Relaxed structures: F-43m ZnS(110) on I-42d MgGeAs2(100)

6 cells of ZnS(110) on 2 of MgGeAs2(100), with [001] along [001]; the film is strained by +4.3% and +3.1% in the plane and −2.2% along its normal. The learned potential PET-MAD placed the film on the substrate, for up to three pairs of terminations. DFT then relaxed up to 6 Å on each side of the interface, with the rest of the substrate held and the rest of the film rigid, and the same atoms of each slab alone.

The interface (64 As, 32 Ge, 32 Mg, 60 S and 60 Zn atoms), relaxed in r2SCAN+rVV10:
248
Lattice="0 11.0707 0 -11.8884 0 0 0 0 56" pbc="T T F"
Ge -6.693 6.564 7.013
Ge -0.749 6.564 7.013
As -9.893 1.575 8.541
As -3.949 1.575 8.541
As -6.728 4.82 8.613
As -0.784 4.82 8.613
As -10.918 6.608 8.783
As -4.973 6.608 8.783
As -7.666 9.341 8.794
As -1.722 9.341 8.794
Mg -11.584 10.849 8.804
Mg -5.639 10.849 8.804
Ge -8.908 0.026 10.123
Ge -2.963 0.026 10.123
Mg -11.702 2.727 10.082
Mg -5.758 2.727 10.082
Mg -8.842 5.483 10.11
Mg -2.897 5.483 10.11
Ge -6.053 8.231 10.305
Ge -0.108 8.231 10.305
As -10.437 9.689 11.502
As -4.493 9.689 11.502
As -7.528 1.4 11.636
As -1.583 1.4 11.636
As -10.382 4.16 11.813
As -4.438 4.16 11.813
As -7.366 6.864 11.77
As -1.422 6.864 11.77
Mg -5.944 0 13.172
Mg 0 0 13.172
Ge -8.916 2.768 13.172
Ge -2.972 2.768 13.172
Ge -5.944 5.535 13.172
Ge 0 5.535 13.172
Mg -8.916 8.303 13.172
Mg -2.972 8.303 13.172
As -7.43 4.152 14.511
As -1.486 4.152 14.511
As -10.255 1.384 14.658
As -4.311 1.384 14.658
As -10.549 6.919 14.658
As -4.605 6.919 14.658
As -7.43 9.687 14.804
As -1.486 9.687 14.804
Ge -8.916 0 16.144
Ge -2.972 0 16.144
Mg -5.944 2.768 16.144
Mg 0 2.768 16.144
Mg -8.916 5.535 16.144
Mg -2.972 5.535 16.144
Ge -5.944 8.303 16.144
Ge 0 8.303 16.144
As -10.402 9.687 17.483
As -4.458 9.687 17.483
As -7.577 1.384 17.63
As -1.633 1.384 17.63
As -7.283 6.919 17.63
As -1.339 6.919 17.63
As -10.402 4.152 17.776
As -4.458 4.152 17.776
Mg -5.944 0 19.116
Mg 0 0 19.116
Ge -8.916 2.768 19.116
Ge -2.972 2.768 19.116
Ge -5.944 5.535 19.116
Ge 0 5.535 19.116
Mg -8.916 8.303 19.116
Mg -2.972 8.303 19.116
As -7.43 4.152 20.455
As -1.486 4.152 20.455
As -10.255 1.384 20.602
As -4.311 1.384 20.602
As -10.549 6.919 20.602
As -4.605 6.919 20.602
As -7.43 9.687 20.749
As -1.486 9.687 20.749
Ge -8.916 0 22.088
Ge -2.972 0 22.088
Mg -5.944 2.768 22.088
Mg 0 2.768 22.088
Mg -8.916 5.535 22.088
Mg -2.972 5.535 22.088
Ge -5.944 8.303 22.088
Ge 0 8.303 22.088
As -10.402 9.687 23.427
As -4.458 9.687 23.427
As -7.577 1.384 23.574
As -1.633 1.384 23.574
As -7.283 6.919 23.574
As -1.339 6.919 23.574
As -10.402 4.152 23.721
As -4.458 4.152 23.721
Mg -5.944 0 25.06
Mg 0 0 25.06
Ge -8.916 2.768 25.06
Ge -2.972 2.768 25.06
Ge -5.944 5.535 25.06
Ge 0 5.535 25.06
Mg -8.916 8.303 25.06
Mg -2.972 8.303 25.06
As -7.523 4.242 26.407
As -1.487 4.17 26.404
As -4.172 1.238 26.477
As -4.592 6.893 26.481
As -10.363 1.496 26.584
As -10.551 6.918 26.642
As -7.543 9.716 26.636
As -1.394 9.636 26.803
Mg -5.883 2.73 27.655
Ge -6.009 8.245 27.844
Ge -8.984 0.088 28.016
Mg -2.877 5.656 28.033
Ge -2.888 11.033 28.113
Mg -0.109 2.82 28.201
Mg -8.895 5.684 28.239
Ge -11.88 8.261 28.26
As -7.249 1.223 29.203
As -4.479 4.105 29.21
As -4.565 9.633 29.204
As -9.971 9.378 29.639
As -1.664 1.398 29.721
As -1.246 6.762 29.701
As -7.302 7.226 29.663
As -10.206 3.914 29.844
Mg -6.964 9.834 30.212
Zn -6.032 5.344 30.413
Mg -2.987 8.337 30.689
Ge -8.652 2.336 30.798
Ge -3.626 2.526 30.774
S -10.81 10.181 31.817
Zn -1.025 0.328 31.86
Zn -1.007 5.738 31.914
S -7.265 3.995 31.979
S -10.84 4.541 32.017
Zn -4.7 0.661 32.167
S -2.816 4.242 32.167
S -2.919 10.106 32.324
Zn -8.93 0.514 32.373
S -6.825 10.471 32.465
Zn -8.837 5.539 32.559
S -4.869 7.25 33.809
S -0.943 7.232 33.814
Zn -10.875 8.562 33.788
S -0.892 1.652 33.889
S -8.801 7.348 33.883
Zn -10.903 3.011 34.01
Zn -6.676 8.666 33.953
Zn -6.861 2.996 34.121
Zn -2.82 3.084 34.113
Zn -2.979 8.572 34.077
S -4.843 1.829 34.187
S -8.92 1.797 34.271
Zn -4.875 5.935 35.727
S -10.845 9.958 35.727
Zn -0.902 0.29 35.806
S -10.847 4.553 35.781
S -6.872 4.575 35.828
Zn -8.854 5.885 35.823
Zn -0.925 5.897 35.787
Zn -8.875 0.198 35.934
Zn -4.892 0.257 35.889
S -2.883 4.575 35.884
S -6.872 10.024 35.879
S -2.888 10.048 35.883
S -8.848 1.744 37.69
S -4.885 1.744 37.69
S -0.922 1.744 37.69
Zn -10.829 3.077 37.69
Zn -6.866 3.077 37.69
Zn -2.903 3.077 37.69
S -8.848 7.279 37.69
S -4.885 7.279 37.69
S -0.922 7.279 37.69
Zn -10.829 8.612 37.69
Zn -6.866 8.612 37.69
Zn -2.903 8.612 37.69
Zn -8.847 0.309 39.547
Zn -4.885 0.309 39.547
Zn -0.922 0.309 39.547
S -10.829 4.512 39.546
S -6.866 4.512 39.546
S -2.904 4.512 39.546
Zn -8.847 5.844 39.547
Zn -4.885 5.844 39.547
Zn -0.922 5.844 39.547
S -10.829 10.047 39.546
S -6.866 10.047 39.546
S -2.904 10.047 39.546
S -8.848 1.744 41.403
S -4.885 1.744 41.403
S -0.922 1.744 41.403
Zn -10.829 3.077 41.403
Zn -6.866 3.077 41.403
Zn -2.903 3.077 41.403
S -8.848 7.279 41.403
S -4.885 7.279 41.403
S -0.922 7.279 41.403
Zn -10.829 8.612 41.403
Zn -6.866 8.612 41.403
Zn -2.903 8.612 41.403
Zn -8.847 0.309 43.259
Zn -4.885 0.309 43.259
Zn -0.922 0.309 43.259
S -10.829 4.512 43.259
S -6.866 4.512 43.259
S -2.904 4.512 43.259
Zn -8.847 5.844 43.259
Zn -4.885 5.844 43.259
Zn -0.922 5.844 43.259
S -10.829 10.047 43.259
S -6.866 10.047 43.259
S -2.904 10.047 43.259
S -8.846 1.728 45.128
S -4.883 1.728 45.128
S -0.92 1.728 45.128
Zn -10.827 3.07 45.093
Zn -6.864 3.07 45.093
Zn -2.901 3.07 45.093
S -8.846 7.264 45.128
S -4.883 7.264 45.128
S -0.92 7.264 45.128
Zn -10.827 8.605 45.093
Zn -6.864 8.605 45.093
Zn -2.901 8.605 45.093
Zn -8.845 0.298 47.038
Zn -4.882 0.298 47.038
Zn -0.919 0.298 47.038
S -10.827 4.507 46.976
S -6.864 4.507 46.976
S -2.901 4.507 46.976
Zn -8.845 5.833 47.038
Zn -4.882 5.833 47.038
Zn -0.919 5.833 47.038
S -10.827 10.042 46.976
S -6.864 10.042 46.976
S -2.901 10.042 46.976
Zn -10.829 2.684 48.372
Zn -6.867 2.684 48.372
Zn -2.904 2.684 48.372
Zn -10.829 8.22 48.372
Zn -6.867 8.22 48.372
Zn -2.904 8.22 48.372
S -8.846 1.681 48.893
S -4.884 1.681 48.893
S -0.921 1.681 48.893
S -8.846 7.216 48.893
S -4.884 7.216 48.893
S -0.921 7.216 48.893

The strained slab of F-43m ZnS(110) alone (60 S and 60 Zn atoms), relaxed in r2SCAN+rVV10:
120
Lattice="0 11.0707 0 -11.8884 0 0 0 0 30.24" pbc="T T F"
S -10.883 4.432 6.701
S -6.92 4.433 6.701
S -2.957 4.433 6.701
S -10.883 9.969 6.702
S -6.92 9.968 6.702
S -2.957 9.969 6.702
Zn -8.902 5.438 7.221
Zn -4.94 5.438 7.222
Zn -0.976 5.438 7.221
Zn -8.902 10.974 7.221
Zn -4.939 10.974 7.221
Zn -0.976 10.975 7.221
S -8.898 1.724 8.625
S -4.937 1.723 8.625
S -0.974 1.723 8.624
Zn -10.879 3.05 8.559
Zn -2.953 3.05 8.558
Zn -6.916 3.05 8.559
S -8.9 7.257 8.625
S -4.936 7.259 8.625
S -0.973 7.259 8.624
Zn -10.878 8.585 8.558
Zn -6.916 8.584 8.559
Zn -2.953 8.586 8.558
Zn -8.897 0.282 10.503
Zn -4.934 0.282 10.503
Zn -0.971 0.282 10.502
S -10.881 4.478 10.471
S -6.917 4.477 10.471
S -2.955 4.477 10.469
Zn -8.897 5.816 10.503
Zn -4.934 5.816 10.503
Zn -0.972 5.817 10.502
S -10.88 10.013 10.47
S -6.917 10.012 10.469
S -2.955 10.013 10.471
S -8.898 1.728 12.337
S -4.936 1.728 12.337
S -0.973 1.728 12.337
Zn -10.879 3.06 12.337
Zn -6.917 3.06 12.337
Zn -2.954 3.06 12.337
S -8.898 7.263 12.337
S -4.936 7.263 12.337
S -0.973 7.263 12.337
Zn -10.879 8.595 12.337
Zn -6.917 8.595 12.337
Zn -2.954 8.595 12.337
Zn -8.898 0.292 14.193
Zn -4.935 0.292 14.193
Zn -0.972 0.292 14.193
S -10.88 4.495 14.193
S -6.917 4.495 14.193
S -2.954 4.495 14.193
Zn -8.898 5.828 14.193
Zn -4.935 5.828 14.193
Zn -0.972 5.828 14.193
S -10.88 10.03 14.193
S -6.917 10.03 14.193
S -2.954 10.03 14.193
S -8.898 1.728 16.049
S -4.936 1.728 16.049
S -0.973 1.728 16.049
Zn -10.879 3.06 16.049
Zn -6.917 3.06 16.049
Zn -2.954 3.06 16.049
S -8.898 7.263 16.049
S -4.936 7.263 16.049
S -0.973 7.263 16.049
Zn -10.879 8.595 16.049
Zn -6.917 8.595 16.049
Zn -2.954 8.595 16.049
Zn -8.898 0.292 17.905
Zn -4.935 0.292 17.905
Zn -0.972 0.292 17.905
S -10.88 4.495 17.905
S -6.917 4.495 17.905
S -2.954 4.495 17.905
Zn -8.898 5.828 17.905
Zn -4.935 5.828 17.905
Zn -0.972 5.828 17.905
S -10.88 10.03 17.905
S -6.917 10.03 17.905
S -2.954 10.03 17.905
Zn -10.878 3.054 19.74
Zn -6.915 3.054 19.74
Zn -2.952 3.054 19.74
Zn -10.878 8.589 19.74
Zn -6.915 8.589 19.74
Zn -2.952 8.589 19.74
S -8.896 1.712 19.774
S -4.934 1.712 19.774
S -0.971 1.712 19.774
S -8.896 7.247 19.774
S -4.934 7.247 19.774
S -0.971 7.247 19.774
S -10.878 4.491 21.623
S -6.915 4.491 21.623
S -2.952 4.491 21.623
S -10.878 10.026 21.623
S -6.915 10.026 21.623
S -2.952 10.026 21.623
Zn -8.895 0.281 21.684
Zn -4.933 0.281 21.684
Zn -0.97 0.281 21.684
Zn -8.895 5.816 21.684
Zn -4.933 5.816 21.684
Zn -0.97 5.816 21.684
Zn -10.88 2.668 23.018
Zn -6.917 2.668 23.018
Zn -2.954 2.668 23.018
Zn -10.88 8.203 23.018
Zn -6.917 8.203 23.018
Zn -2.954 8.203 23.018
S -8.897 1.664 23.539
S -4.934 1.664 23.539
S -0.971 1.664 23.539
S -8.897 7.2 23.539
S -4.934 7.2 23.539
S -0.971 7.2 23.539

The interface (64 As, 32 Ge, 32 Mg, 60 S and 60 Zn atoms), relaxed in r2SCAN+rVV10:
248
Lattice="0 11.0707 0 -11.8884 0 0 0 0 56" pbc="T T F"
As -10.756 0.445 7.157
As -4.812 0.445 7.157
As -6.674 9.897 7.369
As -0.729 9.897 7.369
Ge -11.394 8.209 8.745
Ge -5.45 8.209 8.745
Ge -8.87 10.814 8.74
Ge -2.925 10.814 8.74
Mg -11.499 2.212 8.919
Mg -5.555 2.212 8.919
Mg -9.485 6.348 9.131
Mg -3.541 6.348 9.131
As -7.689 1.449 10.077
As -1.745 1.449 10.077
As -7.16 6.975 10.071
As -1.216 6.975 10.071
As -10.409 4.18 10.282
As -4.465 4.18 10.282
As -10.211 9.609 10.362
As -4.266 9.609 10.362
Mg -5.998 0.035 11.652
Mg -0.054 0.035 11.652
Ge -8.91 2.789 11.677
Ge -2.966 2.789 11.677
Ge -5.994 5.535 11.656
Ge -0.049 5.535 11.656
Mg -8.742 8.166 11.803
Mg -2.798 8.166 11.803
As -7.43 4.152 13.027
As -1.486 4.152 13.027
As -10.255 1.384 13.174
As -4.311 1.384 13.174
As -10.549 6.919 13.174
As -4.605 6.919 13.174
As -7.43 9.687 13.321
As -1.486 9.687 13.321
Ge -8.916 0 14.66
Ge -2.972 0 14.66
Mg -5.944 2.768 14.66
Mg 0 2.768 14.66
Mg -8.916 5.535 14.66
Mg -2.972 5.535 14.66
Ge -5.944 8.303 14.66
Ge 0 8.303 14.66
As -10.402 9.687 15.999
As -4.458 9.687 15.999
As -7.577 1.384 16.146
As -1.633 1.384 16.146
As -7.283 6.919 16.146
As -1.339 6.919 16.146
As -10.402 4.152 16.293
As -4.458 4.152 16.293
Mg -5.944 0 17.632
Mg 0 0 17.632
Ge -8.916 2.768 17.632
Ge -2.972 2.768 17.632
Ge -5.944 5.535 17.632
Ge 0 5.535 17.632
Mg -8.916 8.303 17.632
Mg -2.972 8.303 17.632
As -7.43 4.152 18.971
As -1.486 4.152 18.971
As -10.255 1.384 19.118
As -4.311 1.384 19.118
As -10.549 6.919 19.118
As -4.605 6.919 19.118
As -7.43 9.687 19.265
As -1.486 9.687 19.265
Ge -8.916 0 20.604
Ge -2.972 0 20.604
Mg -5.944 2.768 20.604
Mg 0 2.768 20.604
Mg -8.916 5.535 20.604
Mg -2.972 5.535 20.604
Ge -5.944 8.303 20.604
Ge 0 8.303 20.604
As -10.402 9.687 21.943
As -4.458 9.687 21.943
As -7.577 1.384 22.09
As -1.633 1.384 22.09
As -7.283 6.919 22.09
As -1.339 6.919 22.09
As -10.402 4.152 22.237
As -4.458 4.152 22.237
Mg -5.944 0 23.576
Mg 0 0 23.576
Ge -8.916 2.768 23.576
Ge -2.972 2.768 23.576
Ge -5.944 5.535 23.576
Ge 0 5.535 23.576
Mg -8.916 8.303 23.576
Mg -2.972 8.303 23.576
As -7.43 4.152 24.915
As -1.486 4.152 24.915
As -10.255 1.384 25.062
As -4.311 1.384 25.062
As -10.549 6.919 25.062
As -4.605 6.919 25.062
As -7.43 9.687 25.209
As -1.486 9.687 25.209
Mg -3.167 5.304 26.46
Mg -9.013 5.431 26.515
Ge -11.861 8.359 26.475
Ge -8.88 0.034 26.554
Ge -2.938 0.047 26.568
Mg -0.091 2.649 26.59
Ge -5.973 8.303 26.556
Mg -6.04 2.598 26.702
As -1.44 6.854 27.606
As -7.436 6.905 27.947
As -10.334 9.695 27.856
As -4.46 9.73 27.889
As -1.58 1.235 28.233
As -10.435 4.011 28.154
As -4.4 3.943 28.333
As -7.611 1.129 28.354
Ge -11.833 5.762 29.1
Mg -3.196 7.862 29.139
Ge -6.03 5.472 29.353
Mg -8.948 8.324 29.596
Mg -0.286 10.33 29.583
Ge -9.286 2.477 29.728
Ge -2.872 2.674 29.89
Mg -6.081 10.236 29.903
As -11.266 7.645 30.456
As -1.622 4.829 30.589
As -5.283 7.473 30.587
As -7.323 3.663 30.679
Zn -10.271 1.138 31.731
S -8.328 10.377 31.772
Zn -2.688 1.129 31.907
Zn -3.231 6.423 31.861
S -4.57 10.688 31.94
S -0.519 10.939 31.93
S -11.825 4.209 31.971
S -8.306 5.054 32.242
Zn -10.527 6.197 32.176
S -4.619 4.639 32.265
Zn -6.564 0.635 32.503
Zn -6.251 6.225 32.513
S -2.503 7.782 33.712
Zn -0.501 9.202 33.659
Zn -8.463 9.09 33.801
Zn -4.45 9.15 33.827
S -10.301 2.12 33.923
S -10.432 7.776 33.939
S -2.49 2.162 34.006
Zn -0.49 3.386 34.033
S -6.493 2.202 34.097
Zn -8.449 3.528 34.051
Zn -4.426 3.456 34.139
S -6.446 7.865 34.082
Zn -2.482 6.389 35.686
S -0.495 10.456 35.719
Zn -10.399 0.719 35.788
Zn -2.455 0.707 35.819
S -8.45 5.022 35.83
S -0.519 4.982 35.753
Zn -10.447 6.339 35.789
Zn -6.451 6.307 35.833
S -8.439 10.46 35.752
S -4.455 10.497 35.772
Zn -6.47 0.688 35.873
S -4.457 5.029 35.857
S -10.413 2.207 37.644
S -6.45 2.207 37.644
S -2.487 2.207 37.644
Zn -8.431 3.539 37.644
Zn -4.468 3.539 37.644
Zn -0.505 3.539 37.644
S -10.413 7.742 37.644
S -6.45 7.742 37.644
S -2.487 7.742 37.644
Zn -8.431 9.075 37.644
Zn -4.468 9.075 37.644
Zn -0.505 9.075 37.644
Zn -10.412 0.772 39.5
Zn -6.45 0.772 39.5
Zn -2.487 0.772 39.5
S -8.431 4.974 39.5
S -4.469 4.974 39.5
S -0.506 4.974 39.5
Zn -10.412 6.307 39.5
Zn -6.45 6.307 39.5
Zn -2.487 6.307 39.5
S -8.431 10.51 39.5
S -4.469 10.51 39.5
S -0.506 10.51 39.5
S -10.413 2.207 41.356
S -6.45 2.207 41.356
S -2.487 2.207 41.356
Zn -8.431 3.539 41.357
Zn -4.468 3.539 41.357
Zn -0.505 3.539 41.357
S -10.413 7.742 41.356
S -6.45 7.742 41.356
S -2.487 7.742 41.356
Zn -8.431 9.075 41.357
Zn -4.468 9.075 41.357
Zn -0.505 9.075 41.357
Zn -10.412 0.772 43.213
Zn -6.45 0.772 43.213
Zn -2.487 0.772 43.213
S -8.431 4.974 43.213
S -4.469 4.974 43.213
S -0.506 4.974 43.213
Zn -10.412 6.307 43.213
Zn -6.45 6.307 43.213
Zn -2.487 6.307 43.213
S -8.431 10.51 43.213
S -4.469 10.51 43.213
S -0.506 10.51 43.213
Zn -8.429 3.533 45.047
Zn -4.466 3.533 45.047
Zn -0.504 3.533 45.047
Zn -8.429 9.068 45.047
Zn -4.466 9.068 45.047
Zn -0.504 9.068 45.047
S -10.411 2.191 45.082
S -6.448 2.191 45.082
S -2.485 2.191 45.082
S -10.411 7.726 45.082
S -6.448 7.726 45.082
S -2.485 7.726 45.082
S -8.429 4.97 46.93
S -4.467 4.97 46.93
S -0.504 4.97 46.93
S -8.429 10.505 46.93
S -4.467 10.505 46.93
S -0.504 10.505 46.93
Zn -10.41 0.76 46.991
Zn -6.447 0.76 46.991
Zn -2.484 0.76 46.991
Zn -10.41 6.296 46.991
Zn -6.447 6.296 46.991
Zn -2.484 6.296 46.991
Zn -8.432 3.147 48.325
Zn -4.469 3.147 48.325
Zn -0.506 3.147 48.325
Zn -8.432 8.682 48.325
Zn -4.469 8.682 48.325
Zn -0.506 8.682 48.325
S -10.411 2.144 48.847
S -6.449 2.144 48.847
S -2.486 2.144 48.847
S -10.411 7.679 48.847
S -6.449 7.679 48.847
S -2.486 7.679 48.847
